Relaxed structures from a DFT study of an adlayer of (CH3)3CN on Si-terminated NbSi2(10-12)

They can include metastable forms and reference structures, such as a clean host or a free molecule. Learned potentials proposed many of the starting structures, and made any amorphous part.

A slab (C28H63N7Nb27Si60), relaxed in rev-vdW-DF2 with the first 45 atoms held:
185
Lattice="14.3393 0 0 -4.658 10.7008 0 0 0 27.5" pbc="T T F"
Si 10.837 1.617 6
Si 6.56 2.243 6.037
Si -0.275 5.184 6
Si 9.787 5.81 6.037
Si 2.952 8.751 6
Si -1.325 9.377 6.037
Si 13.782 0.504 6.487
Si 2.67 4.071 6.487
Si 5.897 7.638 6.487
Nb 8.364 0.541 6.881
Si 4.105 1.081 6.863
Nb 11.592 4.108 6.881
Si 7.332 4.648 6.863
Nb 0.479 7.674 6.881
Si 10.559 8.215 6.863
Nb 0.284 2.986 7.313
Nb 3.511 6.553 7.313
Nb 6.738 10.12 7.313
Nb 1.702 0.082 7.744
Nb 4.929 3.648 7.744
Nb 8.156 7.215 7.744
Si 9.119 3.031 7.763
Si -1.993 6.598 7.763
Si 1.234 10.165 7.763
Si 12.238 1.901 8.138
Si 1.126 5.468 8.138
Si 4.353 9.035 8.138
Si 6.803 2.023 8.588
Si 2.526 2.649 8.626
Si 10.03 5.59 8.588
Si 5.753 6.216 8.626
Si -1.082 9.157 8.588
Si 8.981 9.783 8.626
Si 9.748 0.911 9.076
Si -1.364 4.478 9.076
Si 1.863 8.045 9.076
Nb 4.331 0.947 9.47
Si 0.071 1.487 9.451
Nb 7.558 4.514 9.47
Si 3.298 5.054 9.451
Nb 10.785 8.081 9.47
Si 6.525 8.621 9.451
Nb 10.589 3.393 9.901
Nb -0.523 6.96 9.901
Nb 2.704 10.526 9.901
Nb 11.998 0.492 10.327
Nb 0.869 4.049 10.32
Si 8.292 7.007 10.321
Nb 4.11 7.612 10.318
Si -2.815 10.564 10.301
Si 5.088 3.453 10.368
Si 8.235 2.261 10.726
Si 11.437 5.859 10.687
Si 0.324 9.439 10.688
Si 1.757 6.551 11.017
Si 12.84 3.02 11.117
Si 2.719 2.433 11.201
Si 9.183 9.592 11.176
Si 4.969 10.173 11.242
Si 5.935 5.982 11.274
Si 5.751 1.348 11.626
Si -2.167 8.415 11.648
Si 8.957 4.864 11.672
Nb 0.294 1.36 12.031
Si 10.406 1.929 12.13
Nb 3.501 4.918 12.066
Nb 6.82 8.463 12.112
Si 2.571 9.027 12.104
Si -0.812 5.519 12.161
Nb 3.366 0.215 12.336
Nb 9.761 7.387 12.404
Nb 6.571 3.671 12.649
Nb 8.013 0.828 12.897
Si 1.153 4.021 12.897
Nb 11.158 4.459 12.919
Si 12.114 0.362 13.005
Si 4.454 7.704 12.98
Nb -0.046 8.055 12.97
Si -3.634 9.8 13.052
Si 7.435 6.068 13.233
Si 4.31 2.608 13.302
Si 1.722 6.346 13.351
Si 0.998 10.358 13.368
Si 12.872 2.642 13.506
Si 8.945 3.239 13.659
Si -2.308 6.887 13.735
N 8.088 7.58 13.841
N 0.32 2.817 13.94
N 3.43 6.469 13.871
N 5.621 2.889 14.448
N 10.054 4.03 14.712
N -1.147 7.73 14.742
H 9.075 9.756 14.738
Si 5.178 10.544 14.666
H 7.168 0.765 14.878
H 2.514 1.554 15.082
H 2.741 3.297 15.243
H 5.435 5.742 15.218
H 2.73 8.506 15.24
H -1.717 10.294 15.179
H 0.582 0.443 15.333
C 8.243 7.891 15.301
C 0.658 2.582 15.402
H 9.471 6.146 15.433
C 3.413 6.472 15.391
H 10.378 7.676 15.442
C 8.436 9.361 15.541
H 4.659 0.628 15.639
H 8.185 2.146 15.577
C 2.148 2.449 15.601
H 2.029 4.826 15.601
H 0.844 9.329 15.638
H 7.496 9.92 15.573
H 13.352 1.179 15.731
C 7.291 1.532 15.692
H 11.851 2.356 15.66
H -2.002 4.928 15.663
H 6.134 7.76 15.737
C 6 2.34 15.775
H -0.031 4.641 15.782
H 4.274 4.567 15.766
H 1.235 6.401 15.774
C 9.473 7.176 15.805
C 3.434 7.912 15.842
H 4.417 8.372 15.752
C 0.096 1.255 15.876
C 4.559 5.619 15.858
H -3.054 9.366 15.893
C 2.156 5.838 15.974
H 7.069 6.259 16.035
C -2.004 9.655 16.028
C 10.473 3.939 16.129
C 7.081 7.354 16.1
C -1.111 8.419 16.079
H 10.313 1.784 16.295
C 0.054 3.676 16.293
N 5.235 10.345 16.268
C 4.957 1.395 16.362
C 11.062 2.571 16.394
C 11.543 4.97 16.414
H 11.133 5.968 16.399
H 6.78 4.268 16.466
C 0.318 8.821 16.455
H 8.963 9.515 16.493
H 7.447 0.907 16.579
H -0.943 3.377 16.614
H 4.078 1.947 16.688
H 2.324 2.329 16.679
H 0.896 7.939 16.745
C 6.222 3.413 16.858
H 4.82 5.837 16.904
H 9.486 7.183 16.907
H 3.128 7.99 16.89
H 0.302 1.135 16.952
H 8.752 5.041 16.959
H -1.925 10.243 16.956
H 8.665 3.281 17.139
C 9.339 4.138 17.143
H 2.281 5.776 17.069
H 5.376 0.896 17.248
H 0.662 3.81 17.2
H 7.203 7.622 17.159
H 5.269 3.755 17.273
H -1.061 6.597 17.292
H -2.647 7.431 17.32
C -1.564 7.572 17.28
H 0.291 9.492 17.325
H 11.495 2.528 17.405
H 11.975 4.799 17.411
H 12.057 0.558 17.584
H 6.788 2.973 17.692
C 5.423 10.278 17.713
H 5.339 8.062 17.857
H 7.47 9.536 17.997
C 6.902 10.461 18.143
H 9.483 1.671 18.155
H 9.77 4.212 18.155
H -1.278 8.109 18.198
H 8.164 0.476 18.277
C 9.236 0.649 18.45
H 3.864 8.893 18.413
C 4.959 8.949 18.369
H 11.602 0.008 19.216
H 5.329 8.931 19.406
H 9.409 0.557 19.533

A slab (C28H63N7Nb27Si60), relaxed in rev-vdW-DF2 with the first 45 atoms held:
185
Lattice="14.3393 0 0 -4.658 10.7008 0 0 0 27.5" pbc="T T F"
Si 10.837 1.617 6
Si 6.56 2.243 6.037
Si -0.275 5.184 6
Si 9.787 5.81 6.037
Si 2.952 8.751 6
Si -1.325 9.377 6.037
Si 13.782 0.504 6.487
Si 2.67 4.071 6.487
Si 5.897 7.638 6.487
Nb 8.364 0.541 6.881
Si 4.105 1.081 6.863
Nb 11.592 4.108 6.881
Si 7.332 4.648 6.863
Nb 0.479 7.674 6.881
Si 10.559 8.215 6.863
Nb 0.284 2.986 7.313
Nb 3.511 6.553 7.313
Nb 6.738 10.12 7.313
Nb 1.702 0.082 7.744
Nb 4.929 3.648 7.744
Nb 8.156 7.215 7.744
Si 9.119 3.031 7.763
Si -1.993 6.598 7.763
Si 1.234 10.165 7.763
Si 12.238 1.901 8.138
Si 1.126 5.468 8.138
Si 4.353 9.035 8.138
Si 6.803 2.023 8.588
Si 2.526 2.649 8.626
Si 10.03 5.59 8.588
Si 5.753 6.216 8.626
Si -1.082 9.157 8.588
Si 8.981 9.783 8.626
Si 9.748 0.911 9.076
Si -1.364 4.478 9.076
Si 1.863 8.045 9.076
Nb 4.331 0.947 9.47
Si 0.071 1.487 9.451
Nb 7.558 4.514 9.47
Si 3.298 5.054 9.451
Nb 10.785 8.081 9.47
Si 6.525 8.621 9.451
Nb 10.589 3.393 9.901
Nb -0.523 6.96 9.901
Nb 2.704 10.526 9.901
Nb 11.984 0.487 10.305
Si 5.079 3.442 10.299
Si 8.305 7.006 10.315
Nb 4.123 7.64 10.296
Si -2.787 10.569 10.343
Nb 0.884 4.08 10.354
Si 8.214 2.287 10.714
Si 11.418 5.843 10.726
Si 0.352 9.407 10.715
Si 4.962 10.175 11.101
Si 2.736 2.455 11.195
Si 12.841 3.049 11.215
Si 1.719 6.648 11.219
Si 5.961 6.016 11.257
Si 9.204 9.573 11.307
Si 5.699 1.314 11.725
Si 9.01 4.864 11.657
Si -2.1 8.486 11.682
Nb 3.548 4.984 11.96
Nb 6.74 8.502 12.01
Nb 0.299 1.304 12.055
Si 10.363 1.916 12.139
Si -0.779 5.493 12.058
Si 2.501 9.03 12.098
Nb 6.632 3.772 12.342
Nb 9.851 7.306 12.345
Nb 3.33 0.322 12.537
Si 12.289 0.455 12.868
Si 4.28 7.444 12.927
Nb 0.137 7.915 12.894
Nb 7.891 0.94 13.011
Nb 11.267 4.358 13.024
Si 4.248 2.837 13.14
Si 1.212 4.68 13.121
Si 7.559 6.224 13.125
Si -3.439 9.66 13.389
Si 4.936 9.738 13.458
Si -0.748 3.131 13.595
Si 8.766 3.561 13.739
Si -2.294 7.089 13.697
Si 1.043 10.245 13.728
N 6.71 9.945 13.85
N 3.366 1.734 14.117
N 7.485 4.852 14.282
H 8.421 8.097 14.623
N 12.297 3.483 14.684
N -3.061 8.461 14.695
N 6.8 0.401 14.774
H 4.87 4.844 14.801
H 5.516 6.452 14.888
Si 1.386 6.647 14.913
H 9.183 9.674 14.907
H 0.904 1.357 15.132
C 8.421 8.98 15.276
C 7.11 9.694 15.28
H 1.183 3.092 15.447
C 5.465 5.503 15.438
H 9.293 0.596 15.517
H 12.844 0.845 15.512
C 2.985 1.897 15.527
H -1.368 5.762 15.521
H 3.333 8.844 15.465
C 6.866 4.972 15.639
H 5.819 7.959 15.577
C 1.488 2.074 15.73
H 6.611 2.804 15.705
H -1.743 10.512 15.731
H 3.221 4.042 15.821
H 10.27 4.736 15.835
H -0.75 8.943 15.813
H 11.124 0.98 15.901
H 4.725 3.076 15.909
C 11.995 0.321 15.969
H 4.518 0.498 15.95
C 12.235 3.819 16.139
H 7.729 6.917 16.058
C 6.071 8.902 16.062
C 7.285 0.101 16.16
C 3.462 0.632 16.186
C 3.666 3.095 16.161
H -0.155 4.701 16.234
C -2.89 8.478 16.211
H 5.157 9.472 16.21
C -1.199 5.022 16.317
H 11.164 6.342 16.261
H 8.687 8.686 16.289
H 1.758 8.843 16.28
C 2.758 9.291 16.289
H -3.818 10.507 16.336
C 8.631 0.788 16.37
H 8.514 1.867 16.444
H 10.242 3.077 16.437
C 6.909 3.638 16.356
H 4.946 5.677 16.382
N 1.687 6.282 16.432
C 10.772 4.038 16.515
C 7.647 5.938 16.524
H -1.029 7.357 16.491
C -1.372 8.391 16.525
H 7.933 3.465 16.708
H 8.65 5.548 16.721
H 1.256 1.932 16.796
H -0.669 2.287 16.837
H 9.745 7.248 16.787
C 10.834 7.219 16.81
H 12.232 0.14 17.027
C -3.542 9.667 16.973
H 6.478 8.67 17.06
H 5.968 1.531 17.247
C 12.771 2.805 17.176
H 6.267 3.665 17.249
H 3.236 9.022 17.243
H 9.113 0.433 17.295
C 6.385 0.527 17.348
H 3.326 0.634 17.277
H 3.575 3.045 17.258
H -1.331 5.495 17.3
H 12.015 2.077 17.474
H 7.129 6.058 17.49
H -1.177 8.77 17.538
H 9.892 9.345 17.504
H 0.904 10.521 17.508
H 10.684 4.403 17.551
H 3.879 7.13 17.694
H -2.856 10.039 17.741
H 1.772 3.975 17.789
C 1.911 6.164 17.856
H 11.153 7.114 17.861
H 3.941 5.365 17.952
H -1.302 3.368 18.082
C 3.407 6.287 18.215
H 7.005 0.509 18.259
C 1.431 4.803 18.416
H 1.442 8.261 18.357
H 0.338 4.764 18.481
H 0.056 7.147 18.452
C 1.133 7.248 18.637
H 3.519 6.437 19.301
H 1.832 4.662 19.433
H 1.307 7.118 19.717

A slab (C28H63N7Nb27Si60), relaxed in rev-vdW-DF2 with the first 45 atoms held:
185
Lattice="14.3393 0 0 -4.658 10.7008 0 0 0 27.5" pbc="T T F"
Si 10.837 1.617 6
Si 6.56 2.243 6.037
Si -0.275 5.184 6
Si 9.787 5.81 6.037
Si 2.952 8.751 6
Si -1.325 9.377 6.037
Si 13.782 0.504 6.487
Si 2.67 4.071 6.487
Si 5.897 7.638 6.487
Nb 8.364 0.541 6.881
Si 4.105 1.081 6.863
Nb 11.592 4.108 6.881
Si 7.332 4.648 6.863
Nb 0.479 7.674 6.881
Si 10.559 8.215 6.863
Nb 0.284 2.986 7.313
Nb 3.511 6.553 7.313
Nb 6.738 10.12 7.313
Nb 1.702 0.082 7.744
Nb 4.929 3.648 7.744
Nb 8.156 7.215 7.744
Si 9.119 3.031 7.763
Si -1.993 6.598 7.763
Si 1.234 10.165 7.763
Si 12.238 1.901 8.138
Si 1.126 5.468 8.138
Si 4.353 9.035 8.138
Si 6.803 2.023 8.588
Si 2.526 2.649 8.626
Si 10.03 5.59 8.588
Si 5.753 6.216 8.626
Si -1.082 9.157 8.588
Si 8.981 9.783 8.626
Si 9.748 0.911 9.076
Si -1.364 4.478 9.076
Si 1.863 8.045 9.076
Nb 4.331 0.947 9.47
Si 0.071 1.487 9.451
Nb 7.558 4.514 9.47
Si 3.298 5.054 9.451
Nb 10.785 8.081 9.47
Si 6.525 8.621 9.451
Nb 10.589 3.393 9.901
Nb -0.523 6.96 9.901
Nb 2.704 10.526 9.901
Nb 11.984 0.487 10.305
Si 5.079 3.442 10.3
Si 8.305 7.006 10.315
Nb 4.123 7.641 10.296
Si -2.787 10.569 10.343
Nb 0.884 4.08 10.354
Si 8.214 2.287 10.714
Si 11.419 5.843 10.726
Si 0.352 9.407 10.715
Si 4.962 10.175 11.101
Si 2.736 2.455 11.195
Si 12.841 3.05 11.216
Si 1.719 6.648 11.219
Si 5.961 6.016 11.257
Si 9.205 9.574 11.307
Si 5.7 1.314 11.725
Si 9.011 4.864 11.657
Si -2.099 8.486 11.682
Nb 3.548 4.985 11.96
Nb 6.741 8.502 12.01
Nb 0.299 1.305 12.055
Si 10.364 1.916 12.139
Si -0.778 5.493 12.058
Si 2.501 9.031 12.098
Nb 6.632 3.772 12.342
Nb 9.851 7.306 12.344
Nb 3.33 0.323 12.537
Si 12.289 0.456 12.868
Si 4.278 7.444 12.927
Nb 0.137 7.916 12.894
Nb 7.891 0.94 13.01
Nb 11.267 4.359 13.025
Si 4.249 2.838 13.139
Si 1.212 4.68 13.121
Si 7.56 6.223 13.125
Si -3.437 9.66 13.39
Si 4.937 9.738 13.459
Si -0.748 3.132 13.596
Si 8.767 3.561 13.739
Si -2.294 7.09 13.698
Si 1.044 10.246 13.729
N 6.711 9.947 13.852
N 3.366 1.736 14.117
N 7.488 4.852 14.283
H 8.423 8.101 14.617
N 12.298 3.486 14.684
N -3.059 8.462 14.696
N 6.801 0.403 14.774
H 4.874 4.86 14.801
H 5.531 6.463 14.886
Si 1.389 6.652 14.912
H 9.186 9.677 14.902
H 0.906 1.36 15.133
C 8.426 8.983 15.272
C 7.115 9.698 15.281
H 1.181 3.095 15.447
C 5.472 5.516 15.438
H 9.302 0.589 15.512
H 12.853 0.848 15.508
C 2.986 1.906 15.527
H -1.363 5.766 15.519
H 3.346 8.851 15.467
C 6.87 4.977 15.641
H 5.81 7.972 15.584
C 1.488 2.078 15.732
H 6.608 2.811 15.712
H -1.729 10.522 15.744
H 3.216 4.054 15.807
H 10.275 4.746 15.832
H -0.746 8.95 15.804
H 11.134 0.985 15.901
H 4.722 3.093 15.898
C 12.004 0.325 15.968
H 4.528 0.519 15.957
C 12.237 3.825 16.139
H 7.739 6.921 16.053
C 6.079 8.91 16.071
C 7.292 0.108 16.158
C 3.471 0.648 16.193
C 3.663 3.11 16.151
H -0.151 4.703 16.23
C -2.884 8.484 16.211
H 5.172 9.488 16.236
C -1.195 5.026 16.314
H 11.172 6.349 16.274
H 8.697 8.687 16.284
H 1.771 8.847 16.284
C 2.77 9.299 16.291
H -3.806 10.515 16.329
C 8.637 0.8 16.358
H 8.517 1.881 16.403
H 10.242 3.088 16.436
C 6.904 3.646 16.362
H 4.953 5.695 16.381
N 1.688 6.288 16.433
C 10.774 4.047 16.514
C 7.656 5.942 16.521
H -1.021 7.366 16.489
C -1.365 8.4 16.52
H 7.924 3.47 16.725
H 8.658 5.55 16.716
H 1.257 1.937 16.798
H -0.669 2.293 16.843
C 10.843 7.228 16.819
H 9.754 7.256 16.801
H 12.244 0.145 17.026
C -3.536 9.675 16.969
H 6.496 8.667 17.061
C 12.77 2.811 17.178
H 3.576 3.067 17.249
H 6.253 3.678 17.249
H 3.249 9.034 17.245
C 6.395 0.533 17.348
H 9.115 0.468 17.293
H 3.335 0.655 17.285
H 5.979 1.539 17.251
H -1.324 5.5 17.297
H 12.012 2.084 17.475
H 10.687 4.414 17.549
H 7.142 6.066 17.489
H -1.166 8.783 17.531
H 9.896 9.357 17.497
H 0.914 10.528 17.508
H 3.881 7.135 17.696
H -2.851 10.048 17.739
H 1.77 3.98 17.788
H 3.943 5.369 17.946
C 1.912 6.169 17.856
H 11.167 7.13 17.869
H -1.306 3.375 18.085
C 3.409 6.29 18.215
H 7.017 0.512 18.258
C 1.431 4.809 18.416
H 1.447 8.267 18.358
H 0.338 4.771 18.482
H 0.06 7.155 18.452
C 1.136 7.254 18.637
H 3.522 6.435 19.3
H 1.833 4.666 19.432
H 1.31 7.124 19.717

A slab (C32H72N8Nb27Si60), relaxed in rev-vdW-DF2 with the first 45 atoms held:
199
Lattice="14.3393 0 0 -4.658 10.7008 0 0 0 27.5" pbc="T T F"
Si 10.837 1.617 6
Si 6.56 2.243 6.037
Si -0.275 5.184 6
Si 9.787 5.81 6.037
Si 2.952 8.751 6
Si -1.325 9.377 6.037
Si 13.782 0.504 6.487
Si 2.67 4.071 6.487
Si 5.897 7.638 6.487
Nb 8.364 0.541 6.881
Si 4.105 1.081 6.863
Nb 11.592 4.108 6.881
Si 7.332 4.648 6.863
Nb 0.479 7.674 6.881
Si 10.559 8.215 6.863
Nb 0.284 2.986 7.313
Nb 3.511 6.553 7.313
Nb 6.738 10.12 7.313
Nb 1.702 0.082 7.744
Nb 4.929 3.648 7.744
Nb 8.156 7.215 7.744
Si 9.119 3.031 7.763
Si -1.993 6.598 7.763
Si 1.234 10.165 7.763
Si 12.238 1.901 8.138
Si 1.126 5.468 8.138
Si 4.353 9.035 8.138
Si 6.803 2.023 8.588
Si 2.526 2.649 8.626
Si 10.03 5.59 8.588
Si 5.753 6.216 8.626
Si -1.082 9.157 8.588
Si 8.981 9.783 8.626
Si 9.748 0.911 9.076
Si -1.364 4.478 9.076
Si 1.863 8.045 9.076
Nb 4.331 0.947 9.47
Si 0.071 1.487 9.451
Nb 7.558 4.514 9.47
Si 3.298 5.054 9.451
Nb 10.785 8.081 9.47
Si 6.525 8.621 9.451
Nb 10.589 3.393 9.901
Nb -0.523 6.96 9.901
Nb 2.704 10.526 9.901
Si 5.066 3.405 10.321
Nb 0.888 4.08 10.317
Si 8.29 7.02 10.287
Nb 4.086 7.642 10.313
Si -2.798 10.568 10.305
Nb 12.013 0.495 10.382
Si 8.228 2.254 10.722
Si 11.5 5.865 10.682
Si 0.329 9.43 10.751
Si 1.775 6.594 11.03
Si 5.818 5.94 11.138
Si 9.2 9.545 11.136
Si 12.839 3.101 11.236
Si 2.692 2.427 11.261
Si 4.967 10.195 11.305
Si 9.076 4.881 11.504
Si -2.064 8.377 11.648
Si 5.736 1.265 11.699
Nb 6.788 8.456 12.047
Nb 0.262 1.362 12.097
Si 10.411 1.876 12.097
Nb 3.517 4.931 12.05
Si 2.475 9.114 12.138
Si -0.706 5.543 12.188
Nb 9.832 7.298 12.348
Nb 3.325 0.201 12.37
Nb 6.642 3.684 12.352
Si 7.454 6.026 12.761
Si 1.169 3.811 12.9
Nb 7.949 0.901 12.983
Nb 11.259 4.503 12.955
Si 4.382 7.739 12.958
Nb -0.004 8.125 13.116
Si -3.707 9.707 13.052
Si 4.285 2.657 13.16
Si 1.71 6.202 13.331
Si 7.722 10.659 13.328
Si 9.005 3.361 13.417
Si 12.423 2.29 13.532
N 8.073 7.338 13.671
Si -2.218 6.885 13.787
Si 5.44 0.18 13.874
N 3.399 6.588 13.985
N 9.398 10.484 14.089
N 7.86 2.677 14.498
N 4.338 1.565 14.587
N 12.01 3.538 14.682
H 0.612 2.109 14.831
H 6.027 6.068 14.877
N -1.123 7.659 14.937
H 2.244 0.435 14.963
H 2.935 8.954 15.003
H 7.473 5.064 15.112
C 7.856 7.196 15.131
H 6.166 8.404 15.064
H 4.463 4.248 15.154
H 1.421 8.076 15.16
Si 4.822 10.318 15.245
H 10.121 1.665 15.266
H 2.25 3.061 15.261
H 0.126 3.841 15.258
H 7.641 9.314 15.303
H -2.846 9.446 15.252
C 6.982 5.993 15.418
H 9.611 6.038 15.42
H 9.875 7.773 15.444
C 0.167 0.149 15.482
H 13.318 1.863 15.479
H 5.955 3.41 15.504
H -0.532 5.442 15.53
C 3.155 6.84 15.484
C 0.027 1.622 15.616
H 2.683 4.782 15.578
H 1.25 5.811 15.569
C 2.437 8.171 15.587
C 7.124 8.406 15.597
C -3.035 10.477 15.583
C 9.194 6.985 15.781
H 10.154 3.263 15.9
C 4.938 3.561 15.87
C -0.48 4.429 15.948
H -0.859 10.164 15.851
C 4.147 2.259 15.961
C 8.191 2.501 15.971
C 2.271 5.71 15.952
H 11.662 5.928 15.979
H 7.524 0.395 16.14
C 9.684 2.295 16.059
C 12.434 3.899 16.065
H 6.311 1.638 16.16
C 2.697 2.636 16.168
H 5.042 7.644 16.251
H 0.65 9.408 16.326
C 4.326 6.853 16.446
C -1.063 8.055 16.423
C 7.306 1.4 16.505
H 2.136 1.765 16.468
H 4.811 5.885 16.497
H 6.775 5.938 16.494
C -0.423 9.432 16.527
H 0.317 1.986 16.603
C 11.597 5.043 16.616
H -3.285 8.231 16.588
H 2.36 8.51 16.625
H -2.703 10.559 16.622
H 8.558 4.564 16.703
H 10.547 4.772 16.749
H 6.95 8.412 16.671
C 9.106 10.262 16.704
H 8.05 10.559 16.734
H 12.069 1.806 16.834
H 9.169 9.178 16.799
N 4.965 10.053 16.809
H 4.955 4.047 16.856
H 0.027 4.457 16.923
H 9.133 6.965 16.882
H 9.974 1.883 17.02
H 2.621 3.357 16.994
C 8.004 3.666 16.987
H 2.208 5.653 17.049
H 0.86 7.158 17.058
H 5.204 0.721 17.25
C 12.299 2.811 17.194
H 6.966 3.929 17.194
C -2.411 8.084 17.205
C 4.47 1.517 17.296
H 3.898 7.044 17.439
C -0.177 7.209 17.371
H -0.556 6.205 17.549
H 7.321 1.374 17.603
H 11.985 5.293 17.612
H -0.547 9.773 17.559
H 9.594 10.698 17.591
H 3.554 1.095 17.727
H -1.117 2.758 17.787
H -2.565 7.168 17.78
H 11.495 3.091 17.886
H 8.441 3.309 17.934
H -2.383 8.905 17.937
H 4.846 2.263 18.013
C 4.973 9.912 18.25
H -0.193 7.733 18.341
H 5.815 7.867 18.338
H 2.797 10.19 18.409
H 3.306 8.489 18.499
H 11 0.883 18.622
H 7.018 9.172 18.561
H 9.27 1.318 18.789
C 5.985 8.861 18.771
C 3.574 9.513 18.784
C 10.016 0.53 18.961
H 5.88 8.772 19.863
H 3.572 9.562 19.884
H 10.074 0.358 20.047

A slab (C32H72N8Nb27Si60), relaxed in rev-vdW-DF2 with the first 45 atoms held:
199
Lattice="14.3393 0 0 -4.658 10.7008 0 0 0 27.5" pbc="T T F"
Si 10.837 1.617 6
Si 6.56 2.243 6.037
Si -0.275 5.184 6
Si 9.787 5.81 6.037
Si 2.952 8.751 6
Si -1.325 9.377 6.037
Si 13.782 0.504 6.487
Si 2.67 4.071 6.487
Si 5.897 7.638 6.487
Nb 8.364 0.541 6.881
Si 4.105 1.081 6.863
Nb 11.592 4.108 6.881
Si 7.332 4.648 6.863
Nb 0.479 7.674 6.881
Si 10.559 8.215 6.863
Nb 0.284 2.986 7.313
Nb 3.511 6.553 7.313
Nb 6.738 10.12 7.313
Nb 1.702 0.082 7.744
Nb 4.929 3.648 7.744
Nb 8.156 7.215 7.744
Si 9.119 3.031 7.763
Si -1.993 6.598 7.763
Si 1.234 10.165 7.763
Si 12.238 1.901 8.138
Si 1.126 5.468 8.138
Si 4.353 9.035 8.138
Si 6.803 2.023 8.588
Si 2.526 2.649 8.626
Si 10.03 5.59 8.588
Si 5.753 6.216 8.626
Si -1.082 9.157 8.588
Si 8.981 9.783 8.626
Si 9.748 0.911 9.076
Si -1.364 4.478 9.076
Si 1.863 8.045 9.076
Nb 4.331 0.947 9.47
Si 0.071 1.487 9.451
Nb 7.558 4.514 9.47
Si 3.298 5.054 9.451
Nb 10.785 8.081 9.47
Si 6.525 8.621 9.451
Nb 10.589 3.393 9.901
Nb -0.523 6.96 9.901
Nb 2.704 10.526 9.901
Si 5.066 3.439 10.316
Nb 0.882 4.088 10.324
Nb 4.096 7.625 10.282
Si -2.795 10.558 10.289
Nb 12.015 0.492 10.363
Si 8.298 7.016 10.354
Si 8.212 2.275 10.699
Si 11.456 5.851 10.725
Si 0.334 9.425 10.715
Si 1.748 6.61 11.11
Si 9.174 9.478 11.114
Si 5.91 6.001 11.228
Si 2.722 2.442 11.257
Si 12.829 3.105 11.253
Si 4.993 10.222 11.323
Si 9.023 4.915 11.577
Si -2.066 8.315 11.633
Si 5.734 1.327 11.652
Si 10.361 1.962 12.045
Nb 3.543 4.948 12.045
Nb 0.291 1.382 12.061
Nb 6.774 8.466 12.063
Si 2.479 9.101 12.136
Si -0.728 5.487 12.164
Nb 3.35 0.186 12.315
Nb 6.643 3.739 12.335
Nb 9.792 7.278 12.529
Nb 7.938 0.911 12.937
Si 1.231 3.817 12.905
Si 4.39 7.851 12.883
Si -3.624 9.713 12.919
Nb 11.188 4.412 12.998
Nb 0.019 8.073 13.028
Si 7.501 6.064 13.134
Si 4.312 2.584 13.23
Si 7.791 10.623 13.194
Si 12.387 2.219 13.516
Si 1.75 6.233 13.471
Si 5.48 0.053 13.72
Si 8.856 3.208 13.73
N 3.527 6.521 13.8
Si -2.186 6.805 13.792
N 9.532 10.652 13.833
N 8.341 7.047 14.293
N 4.479 1.371 14.606
H 5.594 5.296 14.577
N 8.561 1.736 14.69
N 11.921 3.389 14.727
N -1.039 7.563 14.863
H 1.008 2.031 14.95
H 0.096 3.715 15.033
H 5.965 6.973 15.007
H 2.328 0.098 15.052
C 3.917 6.413 15.244
H 5.552 10.391 15.198
C 0.175 0.125 15.279
H -0.705 2.01 15.336
H 5.407 3.697 15.264
C 5.377 6.1 15.295
H -3.015 9.18 15.303
H 3.571 4.362 15.37
H -0.495 5.294 15.441
H 2.549 2.877 15.453
H 1.032 9.003 15.532
H 3.184 10.054 15.481
H 10.956 1.24 15.643
C 0.252 1.573 15.588
H 10.55 6.927 15.606
H 4.337 8.494 15.578
H 8.493 9.225 15.589
C -3.117 10.237 15.579
H 9.121 4.817 15.652
C -0.428 4.267 15.813
H 7.366 4.905 15.765
H 2.12 5.248 15.775
C 8.413 6.849 15.813
H -0.438 9.966 15.816
H 6.503 2.507 15.912
C 3.211 5.249 15.88
H 2.633 8.051 15.871
H 12.486 0.088 15.972
C 10.213 0.496 15.951
C 8.847 1.167 16.015
C 3.669 7.718 15.978
C 4.438 1.93 16.061
C 5.534 2.987 16.082
C 12.489 3.746 16.056
C 8.291 5.356 16.13
H -2.513 5.785 16.054
C 8.73 10.18 16.051
H 6.807 0.545 16.238
H 1.087 6.53 16.171
H 6.751 8.337 16.165
C 0.173 9.149 16.206
C 7.8 0.102 16.278
C 3.023 2.425 16.326
H 5.654 5.772 16.299
C 9.789 7.258 16.314
C -0.617 7.866 16.29
H 9.891 8.329 16.439
H 2.423 1.57 16.628
H 0.456 1.775 16.647
H 0.186 4.236 16.724
C 11.712 4.892 16.664
C 7.384 7.629 16.714
H -2.93 10.35 16.656
H 10.653 4.647 16.763
H 10.496 0.081 16.933
H 12.605 1.648 16.916
H 9.532 3.023 16.902
C 0.384 6.881 16.924
H 5.559 3.541 17.035
H 3.457 5.191 16.95
C 8.844 2.207 17.142
H 3.89 7.603 17.052
H 8.968 10.051 17.117
C 12.388 2.677 17.186
H 3.002 3.137 17.162
H 8.352 5.199 17.22
H -2.505 8.694 17.151
H 0.57 9.407 17.192
H 7.849 2.634 17.312
H 9.974 6.796 17.293
H 6.728 6.94 17.256
H 3.289 10.304 17.252
C 4.67 1.095 17.352
H -0.096 6.034 17.413
C -1.694 8.016 17.387
H 3.889 0.35 17.53
H 5.649 0.632 17.464
H 7.928 8.196 17.479
H 11.384 2.69 17.625
H 12.105 5.103 17.671
H -2.125 7.055 17.669
H 0.955 7.42 17.696
H -1.245 2.967 17.981
H 9.177 1.738 18.082
H 4.585 1.837 18.163
H -1.185 8.409 18.283
H 13.446 0.632 19.029
Si 5.584 9.245 19.489
H 9.344 9.849 19.855
C 13.641 0.177 20.01
H 11.61 2.054 20.054
N 6.695 10.095 20.198
H 0.093 0.754 20.513
C 12.355 0.169 20.858
C 11.84 1.611 21.033
H 12.596 2.235 21.533
H 10.923 1.614 21.64
H 8.355 9.219 22.12
C 7.99 10.249 22.237
H 13.411 0.135 22.77
H 7.074 10.226 22.845
